Relaxed point defects in Ca6Sn2O (Fm-3m)

Each is one defect in a periodic cell, named by the atoms that it adds and removes. Nearby atoms may have rearranged, and its site needn't be the most stable one. Unless it was free, the lattice is the bulk crystal's, which may come from another functional.

One interstitial Ca atom (Ca37O6Sn12, charge +1, atomic moments summing to 0.4 μB), relaxed in r2SCAN:
55
Lattice="9.8309 -4.9154 4.9154 9.8309 4.9154 -4.9154 4.9154 9.8309 4.9154" pbc="T T T"
Ca 10.155 4.906 -2.608
Sn 12.334 2.477 -2.464
Sn 12.328 7.355 -2.461
Ca 7.304 4.826 -1.256
O 0.079 0.025 -0.013
Ca 2.519 0.144 -0.038
Ca 9.702 2.434 0.005
Ca 5.139 2.545 0.045
Ca 14.837 2.516 -0.016
Ca 12.417 4.902 -0.009
O 14.773 4.907 -0.004
Ca 17.201 4.92 0.001
Ca 14.832 7.305 -0.011
Ca 9.708 7.386 0.02
Ca 12.198 9.714 0.047
O 9.827 9.802 -0.015
Ca 14.846 12.349 -0.021
O 5.208 4.92 0.055
Ca 7.317 5.03 1.348
Sn 12.333 12.076 2.242
Sn 17.24 2.618 2.309
Sn 12.315 -2.42 2.439
Ca 9.9 -0.009 2.384
Ca 14.415 -0.002 2.354
Ca 14.783 4.919 2.4
Ca 19.738 9.843 2.414
Ca 9.873 9.864 2.405
Ca 4.967 -0.015 2.514
Sn 12.344 2.451 2.469
Ca 4.548 4.913 2.507
Ca 19.708 4.905 2.505
Sn 12.33 7.351 2.452
Sn 17.251 7.388 2.464
Ca 14.736 9.821 2.472
Sn 7.442 2.294 2.606
Ca 10.201 4.892 2.627
Sn 7.468 7.645 2.672
Ca 17.128 9.906 4.769
Ca 9.821 -2.499 4.886
Ca 12.34 -0.026 4.893
Ca 14.893 2.383 4.902
Ca 17.293 4.959 4.899
Ca 9.867 7.326 4.923
Ca 19.694 7.311 4.867
Ca 14.816 7.433 4.899
Ca 12.381 9.746 4.927
O 14.756 9.845 4.881
Ca 22.242 9.81 4.896
Ca 9.878 2.502 4.959
Ca 7.496 4.898 4.963
O 9.928 4.91 4.956
Ca 12.351 4.904 5.032
Sn 12.315 2.454 7.354
Ca 14.837 4.942 7.441
Sn 12.358 7.356 7.374

Sn in place of one O atom (Ca36O5Sn13, charge -2), loosely relaxed in r2SCAN:
54
Lattice="9.8309 -4.9154 4.9154 9.8309 4.9154 -4.9154 4.9154 9.8309 4.9154" pbc="T T T"
Ca 10.104 5.184 -2.502
Sn 12.268 7.337 -1.176
Ca 4.995 2.529 -0.351
Ca 14.77 2.503 -0.206
Ca 9.756 2.418 -0.14
Ca 7.286 4.874 -0.06
Ca 17.099 4.878 -0.071
Ca 14.7 12.2 -0.071
O 14.767 4.817 0.102
Ca 12.174 9.927 0.231
Ca 12.335 4.744 0.281
Ca 14.832 7.238 0.314
Ca 9.662 7.39 0.263
Sn 2.372 2.375 1.044
Ca 9.762 0.082 2.289
Ca 14.759 0.068 2.371
Sn 7.26 2.416 2.408
Sn 12.249 2.404 2.404
Sn 17.225 2.408 2.41
Ca 4.594 4.534 2.381
Ca 14.809 4.694 2.437
Sn 7.291 7.243 2.42
Sn 17.205 7.359 2.443
Ca 9.774 9.834 2.371
Ca 19.652 9.773 2.357
Sn 12.294 12.292 2.412
Sn 17.173 12.279 2.426
Ca 4.552 0.294 2.462
Ca 19.929 4.53 2.477
Ca 9.691 4.78 2.532
Ca 14.699 9.841 2.53
Sn 12.215 7.322 2.618
Ca 9.629 -2.465 4.514
Ca 12.322 0.107 4.597
Ca 7.332 9.593 4.575
O 14.745 -0.011 4.715
Ca 12.168 4.828 4.802
Ca 17.26 4.93 4.804
Ca 19.578 7.26 4.786
Ca 14.684 7.398 4.847
O 9.758 4.824 4.897
Ca 7.348 4.883 4.889
Ca 9.828 7.265 4.937
Ca 22.114 9.737 4.923
Ca 12.242 9.768 4.947
O 14.68 9.84 4.867
Ca 17.115 9.809 4.853
Ca 14.783 2.288 4.967
Ca 9.718 2.412 5.003
O 19.581 4.908 4.969
Sn 17.152 7.361 7.105
Ca 14.642 4.814 7.206
Sn 12.231 2.345 7.301
Sn 12.217 7.295 7.272

Sn in place of one O atom (Ca36O5Sn13), loosely relaxed in r2SCAN:
54
Lattice="9.8309 -4.9154 4.9154 9.8309 4.9154 -4.9154 4.9154 9.8309 4.9154" pbc="T T T"
Ca 10.051 5.112 -2.651
Sn 12.328 7.567 -1.971
Ca 9.769 2.41 -0.134
Ca 14.745 2.534 -0.092
Ca 5.172 2.567 -0.054
Ca 7.362 4.944 -0.131
Ca 17.02 5.038 -0.105
Ca 12.201 0.039 -0.017
O 14.696 4.907 -0.013
Ca 14.422 12.11 0.031
Ca 12.318 4.875 0.073
Ca 14.738 7.326 0.064
Ca 9.781 7.414 0.104
Sn 2.261 1.822 0.23
Ca 12.113 9.811 0.161
Sn 7.369 7.183 2.313
Ca 4.641 0.128 2.364
Ca 9.816 0.076 2.354
Sn 12.272 2.427 2.444
Sn 7.335 2.456 2.429
Sn 17.141 2.457 2.434
Ca 4.906 4.87 2.407
Ca 14.73 4.863 2.397
Sn 12.297 7.311 2.445
Ca 19.622 9.781 2.399
Ca 14.675 0.044 2.488
Ca 9.799 4.782 2.503
Ca 19.65 4.813 2.519
Sn 17.169 7.334 2.499
Ca 14.744 9.748 2.535
Ca 9.619 9.906 2.498
Sn 12.22 12.247 2.466
Sn 17.183 12.167 2.559
Ca 9.261 -2.343 4.788
Ca 7.398 8.815 4.842
Ca 12.311 0.048 4.893
O 14.744 -0.001 4.876
Ca 14.768 2.365 4.947
Ca 12.26 4.725 4.943
O 9.829 4.811 4.906
Ca 7.419 4.922 4.915
Ca 17.202 4.882 4.887
Ca 10.115 7.163 4.852
Ca 19.601 7.265 4.893
Ca 14.657 7.388 4.936
Ca 21.999 9.711 4.938
Ca 12.306 9.785 4.907
O 14.69 9.823 4.898
Ca 9.761 2.447 4.971
O 19.56 4.898 4.986
Sn 17.167 7.504 7.185
Sn 12.206 7.321 7.3
Sn 12.211 2.384 7.36
Ca 14.835 4.942 7.498

Sn in place of one O atom (Ca36O5Sn13, charge +2), loosely relaxed in r2SCAN:
54
Lattice="9.8309 -4.9154 4.9154 9.8309 4.9154 -4.9154 4.9154 9.8309 4.9154" pbc="T T T"
Ca 9.894 5.001 -2.552
Sn 12.443 7.331 -2.262
O 9.814 9.733 -0.07
Ca 7.413 0.009 0.04
Ca 9.818 2.353 0.014
Ca 18.426 2.394 -0.019
Ca 4.916 2.477 -0.003
Ca 14.732 2.501 0.014
Ca 7.333 4.841 -0.038
Ca 12.325 4.841 0.026
O 4.924 4.897 0.02
O 14.717 4.903 0.029
Ca 17.018 5.231 0.025
Ca 12.196 9.821 -0.042
Ca 14.703 12.156 -0.016
Ca 14.671 7.339 0.078
Ca 9.798 7.362 0.098
Ca 19.707 4.607 2.417
Ca 4.994 4.829 2.409
Ca 14.702 4.843 2.425
Sn 12.293 7.329 2.401
Ca 9.889 9.835 2.361
Ca 19.657 9.89 2.383
Ca 9.889 -0.174 2.461
Ca 4.92 -0.055 2.527
Ca 14.726 -0.001 2.531
Sn 7.384 2.425 2.47
Sn 12.272 2.408 2.453
Ca 9.809 4.808 2.51
Sn 7.39 7.302 2.464
Sn 17.154 7.373 2.468
Ca 14.691 9.821 2.535
Sn 12.279 12.211 2.493
Sn 17.193 12.246 2.487
Sn 17.053 2.417 2.645
Ca 19.555 7.173 4.717
Ca 9.964 7.231 4.78
Ca 14.703 7.404 4.831
Sn 11.387 -2.546 4.862
Ca 12.422 0.283 4.941
Ca 12.256 4.799 4.925
Ca 17.241 4.839 4.899
O 9.841 4.86 4.907
Ca 7.517 9.374 4.907
O 14.733 9.792 4.938
Ca 17.137 9.842 4.877
Ca 9.792 2.52 4.974
Ca 7.434 4.906 4.953
Ca 21.93 9.369 4.963
Ca 14.833 2.402 5.06
Sn 17.374 7.367 7.099
Sn 12.159 7.36 7.161
Sn 12.259 2.393 7.374
Ca 14.785 5.085 7.487

Sn in place of one O atom (Ca36O5Sn13, charge +1, atomic moments summing to 0.3 μB), loosely relaxed in r2SCAN:
54
Lattice="9.8309 -4.9154 4.9154 9.8309 4.9154 -4.9154 4.9154 9.8309 4.9154" pbc="T T T"
Ca 10.032 5.043 -2.612
Sn 12.255 7.564 -2.084
Ca 9.76 2.405 -0.095
Ca 14.737 2.539 -0.095
Ca 5.179 2.566 -0.06
Ca 7.357 4.948 -0.137
Ca 17.01 5.054 -0.12
Ca 12.194 0.043 -0.015
O 14.681 4.92 -0.03
Ca 14.698 7.332 0.032
Ca 14.411 12.092 0.008
Sn 2.288 1.694 0.136
Ca 12.309 4.88 0.085
Ca 9.767 7.424 0.084
Ca 12.099 9.794 0.144
Sn 7.346 7.18 2.298
Ca 4.63 0.122 2.359
Ca 9.817 0.07 2.356
Sn 7.335 2.459 2.429
Sn 17.145 2.455 2.431
Ca 4.922 4.871 2.396
Ca 14.735 4.87 2.387
Sn 12.3 7.318 2.438
Ca 19.616 9.758 2.404
Ca 14.663 0.066 2.492
Sn 12.267 2.434 2.453
Ca 9.798 4.808 2.509
Ca 19.604 4.901 2.541
Sn 17.163 7.348 2.495
Ca 14.74 9.759 2.529
Ca 9.607 9.893 2.516
Sn 12.244 12.271 2.452
Sn 17.163 12.153 2.586
Ca 9.314 -2.267 4.849
Ca 12.312 0.027 4.919
O 14.734 -0.007 4.883
Ca 9.784 2.449 4.946
Ca 14.757 2.364 4.946
Ca 12.273 4.715 4.946
O 9.843 4.814 4.916
Ca 7.422 4.893 4.92
Ca 17.199 4.89 4.886
Ca 10.181 7.143 4.882
Ca 19.611 7.282 4.936
Ca 14.662 7.395 4.916
Ca 7.465 8.693 4.866
Ca 12.316 9.785 4.914
O 14.689 9.825 4.898
Ca 21.996 9.763 4.937
O 19.554 4.912 4.995
Sn 17.157 7.529 7.179
Sn 12.253 7.306 7.341
Sn 12.223 2.413 7.378
Ca 14.848 4.964 7.5

O in place of one Sn atom (Ca36O7Sn11, charge +2), relaxed in r2SCAN:
54
Lattice="9.8309 -4.9154 4.9154 9.8309 4.9154 -4.9154 4.9154 9.8309 4.9154" pbc="T T T"
O 9.801 4.898 -4.879
Sn 12.228 2.493 -2.487
Ca 9.76 4.879 -2.527
Sn 7.359 2.45 -2.43
Ca 14.345 7.397 -0.822
Ca 12.235 0.141 -0.123
Ca 9.706 2.326 -0.106
O 14.691 4.905 -0.117
Ca 7.301 5.02 -0.129
Ca 17.086 5.163 -0.098
Ca 12.173 10.055 0.03
Ca 12.34 4.664 0.144
Ca 14.82 12.291 0.102
Ca 14.891 2.476 0.216
Ca 9.757 7.476 0.211
Ca 5.028 2.532 0.376
O 3.772 3.323 2.12
Ca 14.803 5.239 2.297
Sn 12.21 7.377 2.312
Sn 7.487 2.404 2.449
Sn 12.288 2.457 2.435
Sn 17.278 2.498 2.45
Ca 5.076 5.166 2.385
Ca 14.66 9.574 2.449
Ca 19.742 9.88 2.384
Ca 4.972 -0.471 2.494
Ca 10.019 0.07 2.453
Ca 9.727 4.764 2.495
Sn 7.385 7.421 2.464
Sn 17.228 7.421 2.545
Ca 9.866 10.001 2.477
Sn 12.232 -2.5 2.598
Ca 14.541 -0.165 2.597
Ca 19.364 5.01 2.565
Ca 9.532 -2.535 4.733
Ca 14.613 2.419 4.714
Ca 12.248 5.028 4.764
Ca 9.699 7.237 4.755
Ca 7.276 9.791 4.763
O 14.81 0.074 4.894
O 9.833 4.865 4.884
O 19.618 4.933 4.944
Ca 19.51 7.349 4.916
O 14.755 9.789 4.916
Ca 10.075 2.466 4.976
Ca 7.415 4.662 4.993
Ca 17.17 4.854 5.05
Ca 12.367 9.729 4.989
Ca 22.103 9.665 5.01
Ca 14.858 7.43 5.089
Ca 12.461 -0.351 5.432
Sn 12.291 7.278 7.319
Sn 12.263 2.429 7.42
Ca 14.585 4.76 7.432

O in place of one Sn atom (Ca36O7Sn11), loosely relaxed in r2SCAN:
54
Lattice="9.8309 -4.9154 4.9154 9.8309 4.9154 -4.9154 4.9154 9.8309 4.9154" pbc="T T T"
Ca 10.477 5.136 -2.474
O 12.244 6.105 -1.203
Ca 10.496 7.388 -0.261
Ca 7.446 5.145 -0.229
Ca 17.034 5.155 -0.247
Ca 14.114 7.249 -0.176
Ca 12.265 10.324 -0.152
Ca 12.201 0.143 -0.1
Ca 9.618 2.403 -0.122
Ca 14.937 2.53 -0.091
Ca 5.122 2.575 -0.134
O 14.71 4.895 0.013
Ca 14.958 12.451 0.111
Ca 7.343 -0.12 0.195
Ca 17.357 -0.072 0.171
Ca 12.297 4.562 0.346
Ca 5.113 5.034 2.327
Ca 10.038 9.708 2.289
Sn 12.303 -2.376 2.39
Ca 9.905 0.047 2.361
Sn 7.285 2.526 2.39
Sn 17.318 2.516 2.39
Ca 14.939 4.99 2.377
Ca 19.497 5.06 2.43
Sn 7.362 7.41 2.435
Ca 19.753 9.798 2.403
Sn 12.278 12.309 2.414
Ca 14.678 0.076 2.458
Sn 12.283 2.369 2.535
Ca 9.622 5.046 2.507
Sn 12.272 7.373 2.521
Sn 17.192 7.395 2.472
Ca 14.582 9.74 2.5
Sn 17.185 12.211 2.456
Ca 4.264 0.186 2.576
Ca 7.349 9.978 4.428
Ca 9.666 -2.437 4.77
Ca 14.671 2.444 4.837
Ca 9.905 2.557 4.847
Ca 12.201 5.014 4.769
O 19.772 4.963 4.826
O 9.938 -4.829 4.871
O 14.779 0.048 4.856
O 9.771 4.933 4.903
Ca 14.846 7.425 4.934
Ca 19.503 7.38 4.939
O 14.688 9.839 4.9
Ca 12.369 -0.059 4.966
Ca 7.343 4.719 5.033
Ca 17.364 4.728 4.98
Ca 9.663 7.331 5.014
Sn 12.298 2.521 7.289
Sn 12.278 7.35 7.341
Ca 14.594 4.895 7.362

O in place of one Sn atom (Ca36O7Sn11, charge -2), relaxed in r2SCAN:
54
Lattice="9.8309 -4.9154 4.9154 9.8309 4.9154 -4.9154 4.9154 9.8309 4.9154" pbc="T T T"
Ca 9.89 4.812 -2.567
Sn 12.184 2.469 -2.438
Ca 5.188 2.573 -0.263
Ca 14.742 2.625 -0.324
Ca 17.013 4.983 -0.303
Ca 7.376 5.103 -0.124
Ca 10.037 7.374 -0.082
Ca 14.748 12.254 -0.075
O 9.858 9.736 0.005
Ca 12.261 9.79 -0.009
O 9.811 -0.009 0.095
Ca 9.736 2.414 0.147
O 14.683 4.958 0.154
Ca 12.325 4.816 0.306
Ca 7.359 -0.104 0.376
Ca 14.733 7.286 0.48
O 3.895 3.074 1.424
Sn 17.219 2.43 2.409
Ca 5.07 4.667 2.367
Ca 19.754 9.626 2.425
Ca 9.935 9.68 2.436
Sn 12.343 12.269 2.376
Ca 10.053 -0.094 2.466
Ca 14.664 0.188 2.458
Ca 3.847 1.234 2.486
Sn 12.269 2.438 2.479
Sn 7.454 2.488 2.505
Ca 14.915 4.673 2.468
Ca 19.446 4.935 2.479
Sn 7.365 7.343 2.486
Sn 17.227 7.334 2.541
Ca 9.667 5.036 2.612
Sn 12.229 7.401 2.634
Ca 14.571 9.949 2.651
O 14.919 0.084 4.749
Ca 7.243 9.796 4.668
Ca 12.199 4.994 4.81
Ca 17.151 9.89 4.841
Ca 9.598 -2.616 4.883
Ca 9.939 2.429 4.855
Ca 14.777 7.396 4.885
Ca 14.559 2.315 5.006
Ca 17.261 4.75 5.044
O 9.806 4.887 4.988
Ca 19.599 7.232 5.019
Ca 22.115 9.719 4.971
Ca 7.406 4.82 5.085
Ca 12.42 -0.505 5.193
Ca 9.748 7.372 5.229
Sn 17.198 7.303 7.334
Sn 12.239 2.291 7.393
Ca 14.603 4.844 7.383
Sn 12.34 7.201 7.394
O 14.67 4.809 9.752

O in place of one Sn atom (Ca36O7Sn11, charge -1, atomic moments summing to 0.3 μB), relaxed in r2SCAN:
54
Lattice="9.8309 -4.9154 4.9154 9.8309 4.9154 -4.9154 4.9154 9.8309 4.9154" pbc="T T T"
Ca 9.904 4.791 -2.562
Sn 12.187 2.458 -2.436
Ca 5.163 2.569 -0.276
Ca 14.746 2.625 -0.332
Ca 17.022 4.965 -0.294
Ca 7.366 5.074 -0.14
Ca 9.938 7.389 -0.054
Ca 12.24 9.801 -0.059
Ca 14.739 12.252 -0.086
O 9.837 9.754 0.012
O 9.804 -0.01 0.09
Ca 9.736 2.411 0.14
O 14.679 4.961 0.143
Ca 12.322 4.81 0.309
Ca 7.356 -0.092 0.369
Ca 14.748 7.287 0.489
O 3.885 3.049 1.438
Sn 17.244 2.439 2.409
Ca 5.085 4.647 2.361
Ca 19.751 9.634 2.428
Ca 9.945 9.687 2.438
Sn 12.336 12.27 2.384
Ca 10.058 -0.096 2.467
Ca 14.653 0.196 2.455
Ca 3.925 1.171 2.457
Sn 12.269 2.439 2.48
Sn 7.461 2.474 2.513
Ca 14.908 4.673 2.463
Ca 19.42 4.977 2.5
Sn 7.368 7.331 2.471
Ca 9.673 5.024 2.612
Sn 17.222 7.344 2.552
Sn 12.237 7.381 2.591
Ca 14.562 9.949 2.641
Ca 7.24 9.766 4.658
O 14.897 0.083 4.751
Ca 12.203 4.983 4.813
Ca 17.144 9.894 4.834
Ca 9.637 -2.605 4.901
Ca 9.946 2.434 4.857
Ca 14.781 7.4 4.891
Ca 14.574 2.321 5.018
O 9.812 4.889 4.99
Ca 19.594 7.247 5.041
Ca 22.124 9.719 4.98
Ca 7.412 4.819 5.074
Ca 17.248 4.779 5.064
Ca 12.446 -0.471 5.208
Ca 9.745 7.372 5.23
Sn 12.244 2.306 7.387
Ca 14.599 4.848 7.393
Sn 12.344 7.216 7.38
Sn 17.199 7.309 7.354
O 14.676 4.814 9.761

O in place of one Sn atom (Ca36O7Sn11, charge +1, atomic moments summing to 0.2 μB), relaxed in r2SCAN:
54
Lattice="9.8309 -4.9154 4.9154 9.8309 4.9154 -4.9154 4.9154 9.8309 4.9154" pbc="T T T"
Ca 10.453 5.13 -2.476
O 12.241 6.173 -1.268
Ca 5.142 2.586 -0.153
Ca 7.449 5.151 -0.239
Ca 17.027 5.151 -0.242
Ca 14.13 7.245 -0.155
Ca 10.468 7.384 -0.235
Ca 12.206 0.156 -0.104
Ca 9.621 2.407 -0.1
Ca 14.932 2.529 -0.087
Ca 12.259 10.314 -0.124
O 14.697 4.898 0.013
Ca 14.955 12.442 0.102
Ca 7.353 -0.126 0.197
Ca 17.349 -0.086 0.178
Ca 12.292 4.588 0.32
Ca 5.14 5.055 2.324
Ca 10.039 9.715 2.296
Sn 12.295 -2.369 2.407
Ca 9.913 0.052 2.358
Sn 7.286 2.531 2.38
Sn 17.325 2.526 2.382
Ca 14.933 4.986 2.382
Ca 19.475 5.078 2.445
Sn 7.374 7.403 2.434
Ca 19.765 9.8 2.404
Sn 12.294 12.31 2.424
Ca 14.676 0.072 2.455
Sn 12.286 2.374 2.536
Ca 9.621 5.021 2.501
Sn 12.265 7.368 2.528
Sn 17.193 7.404 2.478
Ca 14.576 9.738 2.514
Sn 17.178 12.212 2.457
Ca 4.291 0.162 2.583
Ca 7.345 9.948 4.43
Ca 9.642 -2.455 4.754
Ca 14.672 2.453 4.84
Ca 9.912 2.554 4.847
Ca 12.206 5.019 4.757
O 19.769 4.953 4.829
O 9.939 -4.837 4.875
Ca 12.378 -0.026 4.932
O 14.78 0.052 4.857
O 9.776 4.922 4.9
Ca 14.854 7.42 4.932
Ca 19.495 7.377 4.948
O 14.692 9.839 4.905
Ca 7.354 4.717 5.038
Ca 17.352 4.726 4.992
Ca 9.663 7.312 5.012
Sn 12.296 2.504 7.276
Sn 12.282 7.346 7.338
Ca 14.583 4.88 7.36

Ca in place of one Sn atom (Ca37O6Sn11, charge -2, atomic moments summing to 0.6 μB), relaxed in r2SCAN:
54
Lattice="9.8309 -4.9154 4.9154 9.8309 4.9154 -4.9154 4.9154 9.8309 4.9154" pbc="T T T"
Ca 9.822 4.822 -2.551
Ca 12.329 7.347 -2.471
Ca 4.99 2.567 -0.103
Ca 7.346 4.967 -0.063
Ca 7.425 -0.02 0.037
O 9.826 0.012 0.006
Ca 12.228 0.041 -0.02
Ca 9.791 2.407 0.018
Ca 14.81 2.487 0.024
Ca 17.182 4.918 0.003
Ca 9.812 7.449 0.04
Ca 12.221 9.905 0.036
Ca 14.741 12.306 -0.043
Ca 12.377 4.831 0.096
O 14.833 4.834 0.086
Ca 14.779 7.311 0.072
Ca 9.839 -0.012 2.402
Sn 17.209 2.45 2.444
Sn 7.341 2.463 2.435
Ca 14.829 4.882 2.427
Ca 4.996 4.954 2.373
Sn 7.393 7.37 2.449
Ca 9.854 9.841 2.41
Ca 19.682 9.822 2.396
Sn 17.208 12.268 2.443
Ca 14.754 0.061 2.483
Sn 12.309 2.451 2.467
Ca 9.774 4.924 2.506
Ca 19.602 4.976 2.537
Sn 12.269 7.389 2.488
Sn 17.219 7.375 2.473
Ca 14.729 9.862 2.519
Sn 12.303 12.286 2.457
Ca 4.949 -0.08 2.562
O 14.814 0.081 4.828
Ca 7.27 9.75 4.782
Ca 9.767 -2.546 4.858
Ca 12.357 0.061 4.862
Ca 14.767 2.423 4.886
Ca 9.826 2.516 4.901
O 9.827 4.912 4.903
Ca 12.227 4.919 4.85
Ca 9.824 7.304 4.918
Ca 19.603 7.346 4.946
Ca 14.752 7.438 4.893
Ca 22.163 9.773 4.896
Ca 7.42 4.904 4.967
Ca 17.252 4.944 4.975
O 19.605 4.984 4.98
Sn 12.255 2.483 7.345
Sn 17.171 7.388 7.34
Ca 14.652 4.907 7.382
Sn 12.302 7.362 7.367
O 14.685 4.84 9.746

Ca in place of one Sn atom (Ca37O6Sn11, atomic moments summing to 1.2 μB), relaxed in r2SCAN:
54
Lattice="9.8309 -4.9154 4.9154 9.8309 4.9154 -4.9154 4.9154 9.8309 4.9154" pbc="T T T"
Ca 9.797 4.819 -2.575
Ca 12.327 7.382 -2.459
Ca 5.024 2.573 -0.088
Ca 7.36 4.982 -0.074
Ca 14.734 12.303 -0.054
O 9.82 0.01 0.001
Ca 12.228 0.056 -0.01
Ca 9.791 2.397 0.002
Ca 14.828 2.48 0.022
Ca 17.182 4.906 0.001
Ca 12.394 4.802 0.109
O 14.829 4.833 0.078
Ca 14.78 7.271 0.083
Ca 9.797 7.486 0.08
Ca 12.179 9.944 0.084
Ca 5.025 4.984 2.336
Ca 9.841 -0.014 2.399
Sn 7.354 2.471 2.439
Ca 14.827 4.88 2.431
Ca 19.672 9.828 2.393
Ca 9.816 9.869 2.439
Sn 17.186 12.271 2.443
Sn 12.263 -2.435 2.464
Ca 14.774 0.052 2.48
Sn 12.297 2.453 2.457
Sn 17.229 2.458 2.451
Ca 9.793 4.917 2.512
Sn 7.392 7.369 2.454
Sn 12.273 7.384 2.471
Sn 17.212 7.389 2.472
Ca 14.738 9.839 2.523
Sn 12.311 12.285 2.454
Ca 4.948 -0.082 2.551
Ca 19.572 4.998 2.559
Ca 9.738 -2.565 4.832
Ca 12.381 0.075 4.833
O 14.837 0.082 4.828
Ca 7.265 9.733 4.787
Ca 14.773 2.43 4.864
Ca 9.843 2.511 4.914
Ca 7.427 4.886 4.941
O 9.821 4.909 4.9
Ca 12.23 4.922 4.855
Ca 9.822 7.302 4.91
Ca 14.755 7.433 4.904
Ca 19.575 7.362 4.949
Ca 12.34 9.799 4.938
Ca 22.156 9.753 4.873
Ca 17.24 4.951 4.987
O 19.599 4.994 4.999
Sn 12.268 2.444 7.346
Ca 14.663 4.886 7.377
Sn 12.297 7.352 7.352
O 14.684 4.829 9.748

Ca in place of one Sn atom (Ca37O6Sn11, charge +2, atomic moments summing to 0.5 μB), relaxed in r2SCAN:
54
Lattice="9.8309 -4.9154 4.9154 9.8309 4.9154 -4.9154 4.9154 9.8309 4.9154" pbc="T T T"
Ca 9.769 4.811 -2.588
Sn 7.39 2.455 -2.452
Sn 12.273 2.476 -2.469
Ca 12.284 7.371 -2.45
Ca 5.043 2.549 -0.105
Ca 7.346 4.967 -0.058
O 9.822 0.009 -0.005
Ca 12.235 0.056 -0.004
Ca 9.802 2.389 -0.006
Ca 14.829 2.477 0.021
Ca 17.192 4.886 0.022
Ca 14.726 12.313 -0.045
Ca 12.414 4.8 0.111
O 14.838 4.844 0.069
Ca 14.827 7.27 0.091
Ca 9.772 7.498 0.096
Ca 12.18 9.951 0.072
Ca 9.824 -0.004 2.38
Sn 7.352 2.469 2.439
Ca 14.828 4.89 2.436
Ca 5.04 5.011 2.363
Sn 12.276 7.378 2.433
Ca 19.674 9.829 2.394
Ca 9.809 9.867 2.428
Sn 12.271 -2.431 2.487
Ca 14.774 0.035 2.489
Sn 12.283 2.452 2.457
Sn 17.275 2.453 2.456
Ca 9.803 4.919 2.521
Sn 7.389 7.36 2.452
Sn 17.206 7.403 2.474
Ca 14.74 9.834 2.52
Ca 5.001 -0.103 2.56
Ca 19.565 5.044 2.576
Ca 9.73 -2.583 4.779
Ca 12.367 0.11 4.802
Ca 7.261 9.744 4.784
O 14.783 0.031 4.881
Ca 14.773 2.422 4.874
Ca 9.824 2.53 4.912
Ca 7.433 4.912 4.946
O 9.821 4.914 4.9
Ca 12.236 4.917 4.857
Ca 9.822 7.303 4.909
Ca 14.759 7.431 4.909
Ca 22.147 9.747 4.862
Ca 12.35 9.793 4.913
Ca 17.232 4.96 4.994
O 19.598 4.998 4.994
Ca 19.578 7.369 4.97
Sn 12.273 2.424 7.339
Sn 12.292 7.35 7.334
Ca 14.664 4.855 7.37
O 14.681 4.831 9.741

Ca in place of one Sn atom (Ca37O6Sn11, charge +4), relaxed in r2SCAN:
54
Lattice="9.8309 -4.9154 4.9154 9.8309 4.9154 -4.9154 4.9154 9.8309 4.9154" pbc="T T T"
Sn 12.284 2.535 -2.456
Ca 9.706 4.779 -2.543
Ca 12.29 7.362 -2.451
Ca 5.065 2.534 -0.126
O 9.823 0.007 -0.002
Ca 12.241 0.064 0.026
Ca 9.789 2.392 0.006
Ca 14.814 2.482 0.01
Ca 7.333 4.948 -0.036
O 14.77 4.9 0.009
Ca 17.16 4.908 0.003
Ca 14.737 12.334 -0.029
Ca 14.871 7.309 0.147
Ca 9.707 7.453 0.129
Ca 12.212 9.974 0.127
Ca 12.369 4.757 0.151
Ca 9.807 -0.002 2.376
Sn 7.301 2.465 2.447
Sn 17.274 2.47 2.438
Ca 14.812 4.901 2.428
Ca 5.063 5.035 2.376
Sn 12.287 7.363 2.375
Ca 19.676 9.829 2.399
Ca 9.821 9.852 2.406
Sn 12.284 -2.45 2.532
Ca 5.041 -0.153 2.517
Ca 14.784 0.033 2.489
Sn 12.282 2.452 2.458
Ca 9.792 4.907 2.517
Ca 19.524 5.075 2.539
Sn 7.385 7.369 2.458
Sn 17.209 7.419 2.493
Ca 14.772 9.858 2.534
Sn 12.302 12.282 2.455
Ca 9.692 -2.547 4.749
Ca 12.363 0.128 4.779
Ca 12.241 4.888 4.849
Ca 7.298 9.699 4.767
O 14.768 0.015 4.895
Ca 14.782 2.42 4.876
Ca 9.808 2.534 4.909
O 9.823 4.912 4.902
O 19.644 4.941 4.934
Ca 7.442 4.951 4.944
Ca 9.854 7.29 4.885
Ca 14.761 7.426 4.909
Ca 12.356 9.795 4.874
Ca 22.151 9.754 4.874
Ca 17.234 4.948 4.986
Ca 19.599 7.361 4.964
Sn 12.294 7.332 7.319
Sn 12.284 2.377 7.359
Ca 14.686 4.861 7.377
O 14.729 4.892 9.798

Ca in place of one Sn atom (Ca37O6Sn11, charge -1, atomic moments summing to 0.9 μB), loosely relaxed in r2SCAN:
54
Lattice="9.8309 -4.9154 4.9154 9.8309 4.9154 -4.9154 4.9154 9.8309 4.9154" pbc="T T T"
Ca 9.803 4.815 -2.558
Ca 12.322 7.383 -2.449
Ca 5.01 2.549 -0.101
Ca 7.354 4.952 -0.078
Ca 14.743 12.319 -0.058
O 9.825 0.013 0.002
Ca 12.231 0.038 -0.028
Ca 9.793 2.403 0.023
Ca 14.801 2.489 -0.002
Ca 17.192 4.9 -0.012
Ca 12.217 9.886 0.009
Ca 12.379 4.82 0.111
O 14.83 4.846 0.068
Ca 14.818 7.285 0.094
Ca 9.774 7.462 0.053
Sn 12.268 -2.436 2.449
Ca 9.842 -0.021 2.395
Sn 7.367 2.46 2.449
Ca 14.827 4.872 2.422
Ca 5.039 4.964 2.356
Sn 7.371 7.365 2.45
Ca 9.846 9.831 2.422
Ca 19.687 9.818 2.391
Ca 4.978 -0.076 2.537
Ca 14.744 0.052 2.492
Sn 12.298 2.451 2.457
Sn 17.237 2.456 2.451
Ca 9.769 4.924 2.505
Ca 19.573 5.005 2.547
Sn 12.298 7.375 2.459
Sn 17.203 7.393 2.479
Ca 14.713 9.867 2.515
Sn 12.283 12.278 2.451
Sn 17.217 12.281 2.454
O 14.808 0.071 4.843
Ca 7.302 9.804 4.843
Ca 9.756 -2.554 4.85
Ca 12.352 0.069 4.865
Ca 14.772 2.416 4.898
Ca 9.817 2.518 4.889
O 9.824 4.91 4.9
Ca 12.229 4.919 4.851
Ca 9.813 7.31 4.91
Ca 14.745 7.437 4.884
Ca 12.329 9.81 4.932
Ca 22.157 9.762 4.9
Ca 7.414 4.911 4.958
Ca 17.241 4.952 4.997
O 19.587 4.998 4.99
Ca 19.609 7.345 4.967
Sn 12.269 2.466 7.346
Sn 12.282 7.35 7.345
Ca 14.674 4.896 7.394
O 14.679 4.842 9.749
